Relaxed structures from a DFT study of an adlayer of TaCp on N-terminated ε-TaN(10-11)

They can include metastable forms and reference structures, such as a clean host or a free molecule. Learned potentials proposed many of the starting structures, and made any amorphous part.

A slab (C40H40N84Ta92), relaxed in rev-vdW-DF2 with the first 98 atoms held:
256
Lattice="14.9646 0 0 -5.2147 13.088 0 0 0 27.5" pbc="T T F"
N 11.251 1.442 6
N 1.955 3.312 6
N 7.623 5.182 6
N -1.673 7.051 6
N 3.996 8.921 6
N 9.664 10.791 6
N 0.368 12.661 6
Ta 7.607 0.112 6.553
Ta 13.276 1.981 6.553
Ta 3.98 3.851 6.553
Ta 9.648 5.721 6.553
Ta 0.352 7.59 6.553
Ta 6.02 9.46 6.553
Ta -3.276 11.33 6.553
N 3.023 0.073 6.961
Ta 1.599 1.541 6.961
N 8.692 1.943 6.961
Ta 7.267 3.411 6.961
N -0.604 3.812 6.961
Ta -2.029 5.281 6.961
N 5.064 5.682 6.961
Ta 3.64 7.15 6.961
N 10.732 7.552 6.961
Ta 9.308 9.02 6.961
N 1.436 9.422 6.961
Ta 0.012 10.89 6.961
N 7.105 11.291 6.961
Ta 5.68 12.76 6.961
Ta 4.886 1.101 7.369
Ta 10.555 2.971 7.369
Ta 1.259 4.841 7.369
Ta 6.927 6.711 7.369
Ta -2.369 8.58 7.369
Ta 3.3 10.45 7.369
Ta 8.968 12.32 7.369
N -0.182 1.239 7.922
N 5.487 3.109 7.922
N 11.155 4.979 7.922
N 1.859 6.848 7.922
N 7.527 8.718 7.922
N -1.769 10.588 7.922
N 3.9 12.457 7.922
N 6.716 0.673 8.447
N 12.385 2.542 8.447
N 3.089 4.412 8.447
N 8.757 6.282 8.447
N -0.539 8.151 8.447
N 5.129 10.021 8.447
N -4.167 11.891 8.447
Ta 8.741 1.212 9
Ta -0.555 3.081 9
Ta 5.113 4.951 9
Ta 10.782 6.821 9
Ta 1.486 8.69 9
Ta 7.154 10.56 9
Ta -2.142 12.43 9
Ta 12.029 0.772 9.408
N 4.157 1.173 9.408
Ta 2.733 2.641 9.408
N 9.826 3.043 9.408
Ta 8.401 4.511 9.408
N 0.529 4.912 9.408
Ta -0.895 6.381 9.408
N 6.198 6.782 9.408
Ta 4.773 8.251 9.408
N -3.098 8.652 9.408
Ta 10.442 10.12 9.408
N 2.57 10.521 9.408
Ta 1.146 11.99 9.408
N 8.239 12.391 9.408
Ta 0.352 0.332 9.816
Ta 6.02 2.201 9.816
Ta 11.689 4.071 9.816
Ta 2.393 5.941 9.816
Ta 8.061 7.811 9.816
Ta -1.235 9.68 9.816
Ta 4.433 11.55 9.816
N 10.248 0.469 10.369
N 0.952 2.339 10.369
N 6.62 4.209 10.369
N 12.289 6.078 10.369
N 2.993 7.948 10.369
N 8.661 9.818 10.369
N -0.635 11.688 10.369
N 7.85 1.772 10.894
N -1.446 3.642 10.894
N 4.223 5.512 10.894
N 9.891 7.382 10.894
N 0.595 9.251 10.894
N 6.263 11.121 10.894
N -3.033 12.991 10.894
Ta 4.206 0.442 11.447
Ta 9.875 2.312 11.447
Ta 0.579 4.181 11.447
Ta 6.247 6.051 11.447
Ta -3.049 7.921 11.447
Ta 2.619 9.79 11.447
Ta 8.288 11.66 11.447
N 14.58 0.404 11.848
N 10.97 4.156 11.841
N 1.673 6.023 11.844
N 7.333 7.9 11.835
N -1.949 9.749 11.837
Ta 7.502 0.01 11.887
Ta 13.163 1.873 11.866
N 5.3 2.272 11.852
Ta 3.882 3.738 11.857
Ta 9.55 5.62 11.863
Ta 0.255 7.483 11.874
Ta 5.901 9.351 11.861
Ta -3.378 11.214 11.855
N 3.71 11.628 11.854
Ta 7.183 3.302 12.248
Ta 1.477 1.423 12.255
Ta 12.843 5.178 12.277
Ta 3.547 7.045 12.285
Ta 9.212 8.918 12.263
Ta -0.08 10.781 12.255
Ta 5.574 12.655 12.281
N 11.371 1.566 12.787
N 2.092 3.434 12.77
N 7.761 5.315 12.786
N -1.527 7.162 12.81
N 4.135 9.038 12.826
N 9.803 10.924 12.803
N 0.487 12.798 12.813
N 8.998 2.85 13.339
N -0.301 4.719 13.333
N 1.737 10.339 13.341
N 7.378 12.186 13.307
N 3.291 0.953 13.379
N 5.364 6.585 13.353
N 11.034 8.461 13.355
Ta 5.334 1.574 13.908
Ta 11.006 3.432 13.865
Ta 1.719 5.291 13.872
Ta 7.385 7.187 13.871
Ta -1.892 9.018 13.873
Ta 3.766 10.921 13.909
Ta 9.444 12.767 13.932
N 6.488 3.373 14.203
N 8.488 8.986 14.246
N -0.804 10.833 14.233
Ta 8.58 1.073 14.318
N 0.737 1.51 14.255
Ta -0.677 2.94 14.274
Ta 5.032 4.786 14.313
N 12.088 5.31 14.318
Ta 10.602 6.7 14.322
N 2.798 7.124 14.32
Ta 1.351 8.56 14.322
Ta -2.323 12.203 14.296
Ta 7.057 10.445 14.391
N 4.835 12.748 14.431
Ta 2.586 2.542 14.618
Ta 11.994 0.649 14.682
Ta 8.372 4.509 14.657
Ta -0.901 6.327 14.702
Ta 4.737 8.158 14.709
Ta 10.36 10.036 14.713
Ta 1.071 11.928 14.686
N 3.134 4.465 15.198
N -4.079 11.951 15.153
N 6.759 0.817 15.32
N 12.435 2.607 15.278
N 8.791 6.501 15.275
N -0.469 8.29 15.314
N 5.17 10.11 15.278
Ta 12.445 4.403 16.147
Ta 6.698 2.787 16.187
Ta -0.699 10.191 16.193
H 1.814 1.442 16.35
Ta 3.031 6.233 16.28
Ta 8.591 8.439 16.262
Ta 5.26 11.808 16.367
H -0.19 1.733 16.597
Ta 8.02 12.09 16.603
H 9.172 4.709 16.745
H 2.437 9.243 16.723
Ta 4.088 3.548 16.832
C 2.458 2.049 17.034
H 5.087 8.502 16.988
H -0.189 6.292 17.117
H -2.687 7.393 17.059
C 8.281 4.191 17.16
H 6.653 5.725 17.21
C 4.2 7.889 17.223
C 2.814 8.36 17.235
H 2.278 11.161 17.177
H 4.144 0.591 17.329
H 8.161 0.617 17.251
C 14.407 1.027 17.332
C -1.132 5.813 17.41
C 7.032 4.765 17.549
C -2.425 6.433 17.505
H 1.209 3.828 17.616
H -4.066 12.709 17.599
C 3.587 1.434 17.721
H 12.351 1.8 17.718
C 3.171 11.55 17.668
C 3.531 12.92 17.71
H 9.314 2.321 17.765
C 8.415 2.923 17.833
C 13.126 1.077 17.939
C 2.02 3.155 17.867
H -2.363 12.135 17.881
C -5.049 13.038 17.907
C -1.226 4.529 18.082
C 11.654 5.515 18.131
C 2.071 7.509 18.092
H -3.034 9.538 18.105
C -1.676 11.319 18.06
C 4.258 6.764 18.171
C -2.036 9.946 18.195
C -0.266 11.432 18.236
H 0.327 12.343 18.243
H -0.426 3.828 18.278
C 6.334 3.79 18.323
H 10.595 5.658 18.308
H 1.005 7.566 18.266
C 9.817 8.083 18.34
C 9.424 9.442 18.306
H 10.1 10.283 18.267
C 8.651 7.285 18.445
H 10.839 7.738 18.373
C 7.525 8.145 18.437
C 8.002 9.487 18.384
C 4.164 10.825 18.37
C 4.743 13.048 18.437
C 12.398 4.37 18.538
H 8.616 6.207 18.529
H 6.488 7.852 18.549
C -0.857 9.216 18.47
C 0.239 10.119 18.473
H 7.367 10.368 18.452
C 7.227 2.666 18.551
H 5.161 6.303 18.551
H -0.821 8.144 18.637
H 4.174 9.762 18.573
H 10.49 0.881 18.654
C 2.946 6.583 18.694
H 1.272 9.875 18.693
C 5.138 11.742 18.839
C 13.072 0.045 18.906
C 3.797 2.136 18.921
H 5.429 4.003 18.901
C 9.092 12.439 18.888
C 2.877 3.212 19.004
H 12.006 3.533 19.11
H 7.016 1.796 19.169
H 2.643 5.824 19.405
H 5.956 11.469 19.493
H 4.586 1.928 19.641
H 9.361 11.629 19.557
H 7.063 12.977 19.622
H 2.8 3.902 19.839

A slab (C40H40N84Ta92), relaxed in rev-vdW-DF2 with the first 98 atoms held:
256
Lattice="14.9646 0 0 -5.2147 13.088 0 0 0 27.5" pbc="T T F"
N 11.251 1.442 6
N 1.955 3.312 6
N 7.623 5.182 6
N -1.673 7.051 6
N 3.996 8.921 6
N 9.664 10.791 6
N 0.368 12.661 6
Ta 7.607 0.112 6.553
Ta 13.276 1.981 6.553
Ta 3.98 3.851 6.553
Ta 9.648 5.721 6.553
Ta 0.352 7.59 6.553
Ta 6.02 9.46 6.553
Ta -3.276 11.33 6.553
N 3.023 0.073 6.961
Ta 1.599 1.541 6.961
N 8.692 1.943 6.961
Ta 7.267 3.411 6.961
N -0.604 3.812 6.961
Ta -2.029 5.281 6.961
N 5.064 5.682 6.961
Ta 3.64 7.15 6.961
N 10.732 7.552 6.961
Ta 9.308 9.02 6.961
N 1.436 9.422 6.961
Ta 0.012 10.89 6.961
N 7.105 11.291 6.961
Ta 5.68 12.76 6.961
Ta 4.886 1.101 7.369
Ta 10.555 2.971 7.369
Ta 1.259 4.841 7.369
Ta 6.927 6.711 7.369
Ta -2.369 8.58 7.369
Ta 3.3 10.45 7.369
Ta 8.968 12.32 7.369
N -0.182 1.239 7.922
N 5.487 3.109 7.922
N 11.155 4.979 7.922
N 1.859 6.848 7.922
N 7.527 8.718 7.922
N -1.769 10.588 7.922
N 3.9 12.457 7.922
N 6.716 0.673 8.447
N 12.385 2.542 8.447
N 3.089 4.412 8.447
N 8.757 6.282 8.447
N -0.539 8.151 8.447
N 5.129 10.021 8.447
N -4.167 11.891 8.447
Ta 8.741 1.212 9
Ta -0.555 3.081 9
Ta 5.113 4.951 9
Ta 10.782 6.821 9
Ta 1.486 8.69 9
Ta 7.154 10.56 9
Ta -2.142 12.43 9
Ta 12.029 0.772 9.408
N 4.157 1.173 9.408
Ta 2.733 2.641 9.408
N 9.826 3.043 9.408
Ta 8.401 4.511 9.408
N 0.529 4.912 9.408
Ta -0.895 6.381 9.408
N 6.198 6.782 9.408
Ta 4.773 8.251 9.408
N -3.098 8.652 9.408
Ta 10.442 10.12 9.408
N 2.57 10.521 9.408
Ta 1.146 11.99 9.408
N 8.239 12.391 9.408
Ta 0.352 0.332 9.816
Ta 6.02 2.201 9.816
Ta 11.689 4.071 9.816
Ta 2.393 5.941 9.816
Ta 8.061 7.811 9.816
Ta -1.235 9.68 9.816
Ta 4.433 11.55 9.816
N 10.248 0.469 10.369
N 0.952 2.339 10.369
N 6.62 4.209 10.369
N 12.289 6.078 10.369
N 2.993 7.948 10.369
N 8.661 9.818 10.369
N -0.635 11.688 10.369
N 7.85 1.772 10.894
N -1.446 3.642 10.894
N 4.223 5.512 10.894
N 9.891 7.382 10.894
N 0.595 9.251 10.894
N 6.263 11.121 10.894
N -3.033 12.991 10.894
Ta 4.206 0.442 11.447
Ta 9.875 2.312 11.447
Ta 0.579 4.181 11.447
Ta 6.247 6.051 11.447
Ta -3.049 7.921 11.447
Ta 2.619 9.79 11.447
Ta 8.288 11.66 11.447
N 14.593 0.399 11.837
N 5.285 2.302 11.819
N 7.336 7.883 11.831
Ta 5.907 9.343 11.846
N -1.954 9.761 11.849
Ta -3.379 11.217 11.845
Ta 7.509 0.013 11.888
Ta 13.174 1.865 11.854
Ta 3.855 3.751 11.892
N 10.963 4.138 11.864
Ta 9.549 5.611 11.859
N 1.677 6.005 11.876
Ta 0.266 7.478 11.872
N 3.708 11.631 11.864
Ta 9.219 8.906 12.242
Ta 1.484 1.429 12.26
Ta 7.18 3.306 12.265
Ta 12.819 5.173 12.256
Ta 3.55 7.029 12.286
Ta -0.098 10.795 12.264
Ta 5.57 12.665 12.283
N 11.382 1.572 12.796
N 2.066 3.441 12.828
N 7.764 5.306 12.782
N -1.527 7.183 12.776
N 4.133 9.049 12.812
N 9.809 10.922 12.783
N 0.491 12.805 12.797
N 3.285 0.962 13.317
N 11.056 8.462 13.325
N 7.389 12.182 13.274
N 9 2.824 13.378
N -0.331 4.707 13.369
N 5.366 6.556 13.36
N 1.716 10.32 13.357
Ta 5.339 1.593 13.842
Ta 11.081 3.436 13.934
Ta 1.702 5.298 13.95
Ta 7.395 7.168 13.869
Ta -1.84 9.045 13.912
Ta 3.762 10.951 13.93
Ta 9.469 12.76 13.913
Ta -0.721 2.875 14.243
N 6.459 3.386 14.248
N 8.503 8.944 14.221
N 0.766 1.502 14.318
N 12.072 5.259 14.284
Ta 10.635 6.7 14.28
N 2.858 7.11 14.317
Ta 1.387 8.518 14.31
Ta 7.086 10.411 14.31
N -0.854 10.893 14.263
Ta 8.518 1.066 14.375
Ta 4.975 4.781 14.369
Ta -2.307 12.304 14.404
N 4.85 12.775 14.424
Ta -1.081 6.304 14.638
Ta 12.053 0.628 14.671
Ta 2.638 2.48 14.687
Ta 8.372 4.481 14.657
Ta 4.776 8.2 14.65
Ta 10.357 10.019 14.662
Ta 0.969 11.954 14.662
N 12.528 2.552 15.162
N 5.214 10.126 15.216
N 8.825 6.475 15.25
N -0.459 8.284 15.255
N -4.136 11.899 15.255
N 6.651 0.827 15.383
N 3.104 4.517 15.356
Ta 8.695 8.412 16.241
Ta 6.639 2.825 16.269
Ta 2.988 6.464 16.353
H 0.739 10.731 16.424
Ta 5.54 11.807 16.35
Ta 8.297 11.805 16.42
Ta 4.715 0.647 16.488
H -0.049 0.891 16.613
H 12.47 5.732 16.625
H 3.209 9.632 16.618
H 9.156 4.718 16.713
Ta 0.292 7.24 16.796
H 5.618 8.253 16.785
H -1.957 10.953 16.804
H 0.763 3.14 17.02
Ta 3.868 3.456 17.011
C 0.209 11.595 16.966
C 8.317 4.139 17.163
C -1.752 6.271 17.232
C 4.621 7.962 17.18
H -2.414 8.419 17.157
C 3.413 8.728 17.185
C -1.21 11.581 17.293
H 9.448 2.268 17.516
H 6.68 5.61 17.487
C 14.587 0.532 17.592
C 8.549 2.835 17.723
C 1.602 3.164 17.712
C 7.109 4.65 17.745
C -1.837 7.651 17.67
H 8.655 0.455 17.814
H -4.272 11.825 17.833
H 2.017 1.014 18.026
H 10.923 7.055 17.969
C 0.845 12.406 17.969
H 1.903 12.611 18.017
H 11.244 1.22 18.115
H -0.62 4.546 18.149
C 10.052 7.679 18.123
C 2.498 8.116 18.1
C 10.019 9.101 18.149
H 10.874 9.765 18.061
C 4.266 12.908 18.104
C 10.833 0.222 18.233
C 2.286 2.037 18.246
C -0.854 5.607 18.157
C 4.473 6.921 18.184
C 2.126 4.336 18.335
H 1.652 5.308 18.274
C 9.973 12.509 18.283
H 13.376 2.244 18.357
C 8.752 7.201 18.408
C 8.671 9.489 18.415
H 3.26 10.931 18.412
C 4.173 11.516 18.391
H 5.246 6.238 18.513
H 8.486 6.16 18.51
H 1.582 8.605 18.451
C 6.397 12.141 18.526
C -1.396 12.369 18.46
C 13.934 1.332 18.571
C 7.462 2.515 18.564
C 6.551 3.63 18.557
C 7.885 8.306 18.553
H 8.343 10.496 18.651
C 5.476 11.042 18.653
C 3.213 7.086 18.786
C -0.968 7.83 18.773
H 6.829 8.258 18.8
H 5.739 10.019 18.903
H 7.419 12.181 18.911
C -0.142 12.892 18.859
H -2.345 12.54 18.962
C -0.379 6.563 19.081
H 7.339 1.611 19.153
C 3.241 2.51 19.181
H 5.675 3.719 19.192
C 3.181 3.929 19.221
H -0.806 8.764 19.311
H 2.813 6.498 19.606
H 5.265 0.428 19.727
C 9.665 12.643 19.654
C 14.123 0.74 19.826
H 3.913 1.897 19.771
H 3.737 4.57 19.9
H 0.329 6.369 19.885
H 9.939 11.941 20.442
H 13.706 1.093 20.769

A slab (C40H40N84Ta92), relaxed in rev-vdW-DF2 with the first 98 atoms held:
256
Lattice="14.9646 0 0 -5.2147 13.088 0 0 0 27.5" pbc="T T F"
N 11.251 1.442 6
N 1.955 3.312 6
N 7.623 5.182 6
N -1.673 7.051 6
N 3.996 8.921 6
N 9.664 10.791 6
N 0.368 12.661 6
Ta 7.607 0.112 6.553
Ta 13.276 1.981 6.553
Ta 3.98 3.851 6.553
Ta 9.648 5.721 6.553
Ta 0.352 7.59 6.553
Ta 6.02 9.46 6.553
Ta -3.276 11.33 6.553
N 3.023 0.073 6.961
Ta 1.599 1.541 6.961
N 8.692 1.943 6.961
Ta 7.267 3.411 6.961
N -0.604 3.812 6.961
Ta -2.029 5.281 6.961
N 5.064 5.682 6.961
Ta 3.64 7.15 6.961
N 10.732 7.552 6.961
Ta 9.308 9.02 6.961
N 1.436 9.422 6.961
Ta 0.012 10.89 6.961
N 7.105 11.291 6.961
Ta 5.68 12.76 6.961
Ta 4.886 1.101 7.369
Ta 10.555 2.971 7.369
Ta 1.259 4.841 7.369
Ta 6.927 6.711 7.369
Ta -2.369 8.58 7.369
Ta 3.3 10.45 7.369
Ta 8.968 12.32 7.369
N -0.182 1.239 7.922
N 5.487 3.109 7.922
N 11.155 4.979 7.922
N 1.859 6.848 7.922
N 7.527 8.718 7.922
N -1.769 10.588 7.922
N 3.9 12.457 7.922
N 6.716 0.673 8.447
N 12.385 2.542 8.447
N 3.089 4.412 8.447
N 8.757 6.282 8.447
N -0.539 8.151 8.447
N 5.129 10.021 8.447
N -4.167 11.891 8.447
Ta 8.741 1.212 9
Ta -0.555 3.081 9
Ta 5.113 4.951 9
Ta 10.782 6.821 9
Ta 1.486 8.69 9
Ta 7.154 10.56 9
Ta -2.142 12.43 9
Ta 12.029 0.772 9.408
N 4.157 1.173 9.408
Ta 2.733 2.641 9.408
N 9.826 3.043 9.408
Ta 8.401 4.511 9.408
N 0.529 4.912 9.408
Ta -0.895 6.381 9.408
N 6.198 6.782 9.408
Ta 4.773 8.251 9.408
N -3.098 8.652 9.408
Ta 10.442 10.12 9.408
N 2.57 10.521 9.408
Ta 1.146 11.99 9.408
N 8.239 12.391 9.408
Ta 0.352 0.332 9.816
Ta 6.02 2.201 9.816
Ta 11.689 4.071 9.816
Ta 2.393 5.941 9.816
Ta 8.061 7.811 9.816
Ta -1.235 9.68 9.816
Ta 4.433 11.55 9.816
N 10.248 0.469 10.369
N 0.952 2.339 10.369
N 6.62 4.209 10.369
N 12.289 6.078 10.369
N 2.993 7.948 10.369
N 8.661 9.818 10.369
N -0.635 11.688 10.369
N 7.85 1.772 10.894
N -1.446 3.642 10.894
N 4.223 5.512 10.894
N 9.891 7.382 10.894
N 0.595 9.251 10.894
N 6.263 11.121 10.894
N -3.033 12.991 10.894
Ta 4.206 0.442 11.447
Ta 9.875 2.312 11.447
Ta 0.579 4.181 11.447
Ta 6.247 6.051 11.447
Ta -3.049 7.921 11.447
Ta 2.619 9.79 11.447
Ta 8.288 11.66 11.447
N 14.582 0.404 11.848
N 10.97 4.155 11.84
N 1.673 6.023 11.842
N 7.336 7.896 11.835
N -1.949 9.748 11.834
Ta 7.502 0.008 11.884
Ta 13.166 1.872 11.869
N 5.299 2.271 11.851
Ta 3.884 3.739 11.859
Ta 9.547 5.619 11.863
Ta 0.255 7.483 11.871
Ta 5.907 9.35 11.86
Ta -3.376 11.214 11.853
N 3.712 11.629 11.852
Ta -0.08 10.783 12.248
Ta 1.477 1.427 12.266
Ta 7.181 3.299 12.251
Ta 12.844 5.178 12.273
Ta 3.548 7.045 12.285
Ta 9.212 8.915 12.267
Ta 5.577 12.656 12.281
N 11.371 1.563 12.79
N 2.099 3.437 12.785
N 7.761 5.31 12.789
N -1.527 7.16 12.806
N 4.138 9.04 12.821
N 9.803 10.919 12.805
N 0.484 12.796 12.808
N 8.994 2.843 13.341
N -0.302 4.718 13.332
N 5.364 6.588 13.348
N 1.74 10.342 13.33
N 7.381 12.188 13.305
N 3.282 0.968 13.396
N 11.036 8.456 13.356
Ta 5.317 1.566 13.905
Ta 11.001 3.43 13.862
Ta 1.72 5.304 13.869
Ta 7.388 7.183 13.876
Ta -1.892 9.015 13.867
Ta 3.773 10.927 13.907
Ta 9.449 12.764 13.93
N 6.484 3.367 14.21
N -0.805 10.837 14.223
Ta 8.577 1.063 14.315
N 0.741 1.515 14.294
Ta -0.69 2.938 14.276
Ta 5.038 4.79 14.308
N 12.087 5.306 14.301
Ta 10.606 6.694 14.325
N 2.806 7.135 14.333
Ta 1.35 8.563 14.305
N 8.493 8.978 14.264
Ta -2.324 12.204 14.275
Ta 7.063 10.44 14.378
N 4.844 12.75 14.432
Ta 2.565 2.583 14.642
Ta 12.001 0.654 14.689
Ta 8.371 4.497 14.662
Ta -0.899 6.32 14.704
Ta 4.746 8.166 14.694
Ta 10.365 10.025 14.714
Ta 1.075 11.918 14.675
N -4.07 11.933 15.134
N 3.155 4.516 15.191
N 6.746 0.791 15.313
N 12.419 2.617 15.264
N 8.795 6.491 15.273
N -0.461 8.285 15.307
N 5.178 10.106 15.274
Ta 12.43 4.427 16.143
Ta 6.667 2.728 16.172
Ta -0.698 10.174 16.163
Ta 3.022 6.252 16.309
Ta 8.589 8.396 16.28
Ta 5.307 11.801 16.371
H 2.687 9.373 16.464
H 1.131 2.548 16.557
Ta 8.095 12.026 16.561
H 0.859 0.576 16.67
H 9.062 4.733 16.73
Ta 4.067 3.603 16.853
H -0.224 6.394 17.032
H 5.206 8.412 17.014
C 8.195 4.146 17.116
C 2.934 8.521 17.095
H 8.102 0.493 17.223
H 13.566 1.987 17.175
C 2.002 2.754 17.197
H -2.772 7.34 17.217
C 4.246 7.927 17.249
H 6.496 5.593 17.338
C -1.124 5.826 17.318
C 0.118 0.359 17.423
H 2.406 11.016 17.352
H -2.548 12.135 17.416
H 3.004 0.768 17.545
C 13.87 1.061 17.646
H 9.348 2.313 17.59
C 6.944 4.645 17.611
C -2.426 6.379 17.595
C 8.429 2.864 17.743
C 3.546 12.873 17.708
H 1.432 4.842 17.841
C -1.837 11.418 17.803
C 3.289 11.485 17.776
C 2.843 1.787 17.865
C 2.127 4.009 17.938
C -1.09 4.5 17.937
C 2.016 7.804 17.893
H 0.948 7.982 17.924
H -3.124 9.587 17.939
H -0.237 3.843 18.017
H 0.089 12.572 17.998
C -2.151 10.049 18.074
C -0.451 11.63 18.072
C 11.771 5.391 18.268
H 8.769 5.971 18.319
C 4.105 6.875 18.265
C 8.689 7.046 18.346
H -4.258 11.617 18.34
C 9.888 12.32 18.268
C 9.988 0.048 18.365
C 6.347 3.613 18.391
H 6.48 7.369 18.365
C 7.477 7.78 18.357
C 9.763 7.962 18.414
H 10.453 1.02 18.485
C 7.297 2.527 18.515
C 12.601 4.264 18.532
H 10.813 7.722 18.494
C 7.803 9.161 18.471
C 9.219 9.261 18.508
C -0.964 9.418 18.519
H 7.091 9.975 18.543
C 0.088 10.376 18.497
C 4.369 10.876 18.465
C 13.147 0.359 18.642
H 10.734 5.481 18.574
H 9.803 10.15 18.647
C 2.738 6.861 18.66
H 4.468 9.825 18.714
H 4.908 6.344 18.763
H -0.884 8.374 18.813
H 1.111 10.203 18.817
C 5.296 11.896 18.825
C 3.466 2.409 18.954
C 3.064 3.775 19.011
H 5.474 3.757 19.025
C 8.679 12.303 19.01
H 12.216 0.677 19.089
H 7.153 1.626 19.107
H 12.305 3.37 19.077
H 2.291 6.211 19.405
H 6.173 11.753 19.444
H 4.201 1.93 19.6
H 3.332 4.473 19.799
H 8.402 11.572 19.767
